Relaxed surfaces of PtNi3 (Pm-3m)

Miller indices refer to the conventional cell with roughly a = 3.6 Å. A slab's termination, or an adsorbate's site, needn't be the most stable one. Unless it was free, the lattice is the bulk crystal's, which may come from another functional.

A (111) slab with O added as an adsorbate (Ni45OPt15, net moment 44.4 μB), relaxed in r2SCAN with the first 36 atoms held:
61
Lattice="7.6851 4.437 0 0 8.874 0 0 0 22.5865" pbc="T T F"
Pt 0 0 5.852
Ni 1.319 2.196 5.89
Ni 3.804 2.196 5.89
Pt 2.562 4.437 5.852
Ni 0 4.481 5.89
Ni 5.123 4.481 5.89
Ni 1.243 6.633 5.89
Ni 3.881 6.633 5.89
Ni 6.366 6.633 5.89
Ni 2.562 8.918 5.89
Pt 5.123 8.874 5.852
Ni 6.442 11.07 5.89
Ni 1.282 0.74 7.943
Ni 2.562 2.957 7.943
Ni 1.28 5.177 7.943
Ni 3.843 5.177 7.943
Ni 6.403 5.177 7.943
Ni 0 7.394 7.943
Ni 5.123 7.394 7.943
Ni 3.842 9.614 7.943
Ni 6.405 9.614 7.943
Pt 0 2.958 7.958
Pt 5.123 2.958 7.958
Pt 2.562 7.395 7.958
Ni 0 1.479 10.043
Pt 2.562 1.479 10.043
Ni 1.281 3.698 10.043
Ni 3.843 3.698 10.043
Ni 6.404 3.698 10.043
Pt 0 5.916 10.043
Ni 2.562 5.916 10.043
Pt 5.123 5.916 10.043
Ni 1.281 8.135 10.043
Ni 3.843 8.135 10.043
Ni 6.404 8.135 10.043
Ni 5.123 10.353 10.043
Pt 0.017 0.01 12.143
Ni 1.274 2.222 12.134
Ni 3.849 2.222 12.134
Pt 2.562 4.418 12.143
Ni 5.129 4.438 12.135
Ni 1.282 6.65 12.134
Ni 3.841 6.65 12.134
Ni 6.401 6.659 12.134
Ni 2.562 8.866 12.134
Pt 5.107 8.884 12.143
Ni 7.68 8.875 12.134
Ni 6.408 11.097 12.135
Pt 5.168 2.984 14.215
Ni 1.23 5.191 14.189
Ni 3.893 5.191 14.189
Ni 6.366 5.213 14.189
Ni 0.012 7.344 14.189
Pt 2.561 7.343 14.214
Ni 5.111 7.343 14.189
Pt 7.64 7.421 14.214
Ni 6.442 9.65 14.189
Ni 1.256 0.725 14.257
Ni 2.561 2.988 14.256
Ni 3.868 9.598 14.256
O 2.563 1.479 15.292
